Relaxed structures: Im-3m Ta(100) on P21/c ZrO2(11-1)

4 cells of Ta(100) on 1 of ZrO2(11-1), with [010] along [101]; the film is strained by +3.1% and −0.6% in the plane and −1.6% along its normal. The learned potential PET-MAD placed the film on the substrate, for up to three pairs of terminations. DFT then relaxed up to 6 Å on each side of the interface, with the rest of the substrate held and the rest of the film rigid, and the same atoms of each slab alone.

The interface (O48Ta28Zr24), relaxed in r2SCAN+rVV10:
100
Lattice="6.7735 0 0 3.2502 6.5664 0 0 0 43.2" pbc="T T F"
O 4.405 2.139 7.04
O 1.409 1.271 7.488
O 6.147 4.508 7.575
Zr 6.158 2.23 7.931
O 6.006 0.114 7.968
O 3.123 4.295 8.188
Zr 4.511 5.889 8.207
Zr 3.013 2.236 8.471
Zr 7.934 5.181 8.486
O 3.235 0.074 9.002
O 7.782 3.197 9.185
O 4.978 2.363 9.537
O 4.263 6.176 10.176
O 8.239 5.456 10.568
O 2.769 2.034 10.762
Zr 6.24 6.392 11.107
Zr 8.021 3.399 11.343
O 6.053 4.342 11.255
Zr 4.729 2.778 11.529
O 6.696 1.851 11.659
Zr 9.738 6.395 11.8
O 3.222 4.189 12.123
O 4.497 0.752 12.306
O 4.926 6.53 12.683
O 7.801 3.821 13.368
O 4.98 3.032 13.745
O 9.509 6.17 13.935
Zr 2.99 3.955 14.267
O 2.789 1.919 14.422
Zr 4.752 1.017 14.53
Zr 1.475 0.35 14.688
O 6.688 6.014 14.796
Zr 6.487 3.979 14.951
O 6.742 1.763 15.282
O 4.497 4.901 15.472
O 8.45 4.113 15.85
O 4.551 1.404 16.534
O 1.73 0.616 16.912
O 6.259 3.754 17.102
Zr 6.514 1.538 17.433
O 9.563 6.069 17.589
Zr 4.752 5.167 17.697
Zr 8.249 4.5 17.855
O 3.438 3.598 17.962
Zr 3.237 1.562 18.118
O 6.742 5.913 18.449
O 1.247 2.485 18.639
O 5.2 1.696 19.017
O 4.551 5.554 19.701
O 8.496 4.767 20.085
O 3 1.337 20.263
Zr 6.502 5.692 20.62
O 6.304 3.659 20.811
Zr 1.489 2.758 20.854
Zr 4.984 2.067 21.009
O 6.946 1.183 21.107
Zr 3.253 5.723 21.29
O 3.476 3.486 21.594
O 4.756 0.059 21.816
O 5.237 5.928 22.237
O 8.099 3.049 22.899
O 5.134 2.282 23.188
O 3.012 5.418 23.375
Zr 3.207 3.248 23.722
Zr 5.172 0.291 24.034
Zr 5.039 6.212 24.327
Zr 6.608 3.208 24.415
O 7.041 5.277 24.431
O 7.162 1.184 24.546
O 3.222 1.255 24.576
O 4.711 4.199 24.835
O 2.103 3.693 25.541
Ta 6.822 0.967 26.618
Ta 3.857 1.23 26.632
Ta 7.401 4.843 26.608
Ta 3.696 4.636 26.661
Ta 2.073 2.873 28.213
Ta 5.512 2.994 28.152
Ta 5.386 6.236 28.196
Ta 8.744 6.186 28.421
Ta 3.762 1.34 29.865
Ta 7.215 1.33 29.857
Ta 3.784 4.537 29.867
Ta 7.119 4.547 29.865
Ta 2.086 2.94 31.505
Ta 5.472 2.94 31.505
Ta 5.404 6.223 31.505
Ta 8.791 6.223 31.505
Ta 3.813 1.297 33.151
Ta 7.2 1.297 33.151
Ta 3.745 4.58 33.151
Ta 7.131 4.58 33.151
Ta 2.082 2.937 34.806
Ta 5.469 2.937 34.806
Ta 5.401 6.22 34.806
Ta 8.787 6.22 34.806
Ta 3.808 1.297 36.214
Ta 7.195 1.297 36.214
Ta 3.74 4.58 36.214
Ta 7.126 4.58 36.214

The strained slab of Im-3m Ta(100) alone (Ta28), relaxed in r2SCAN+rVV10:
28
Lattice="6.7735 0 0 3.2502 6.5664 0 0 0 23.04" pbc="T T F"
Ta 3.825 1.305 6.797
Ta 7.211 1.305 6.797
Ta 3.756 4.588 6.797
Ta 7.143 4.588 6.797
Ta 2.097 2.947 8.21
Ta 5.484 2.947 8.21
Ta 5.416 6.23 8.21
Ta 8.803 6.23 8.21
Ta 3.825 1.305 9.845
Ta 7.212 1.305 9.845
Ta 3.757 4.588 9.845
Ta 7.144 4.588 9.845
Ta 2.098 2.946 11.516
Ta 5.485 2.946 11.516
Ta 5.417 6.23 11.516
Ta 8.803 6.23 11.516
Ta 3.825 1.304 13.163
Ta 7.212 1.304 13.163
Ta 3.757 4.587 13.163
Ta 7.144 4.587 13.163
Ta 2.095 2.943 14.817
Ta 5.482 2.943 14.817
Ta 5.413 6.226 14.817
Ta 8.8 6.226 14.817
Ta 3.82 1.304 16.225
Ta 7.207 1.304 16.225
Ta 3.752 4.587 16.225
Ta 7.139 4.587 16.225
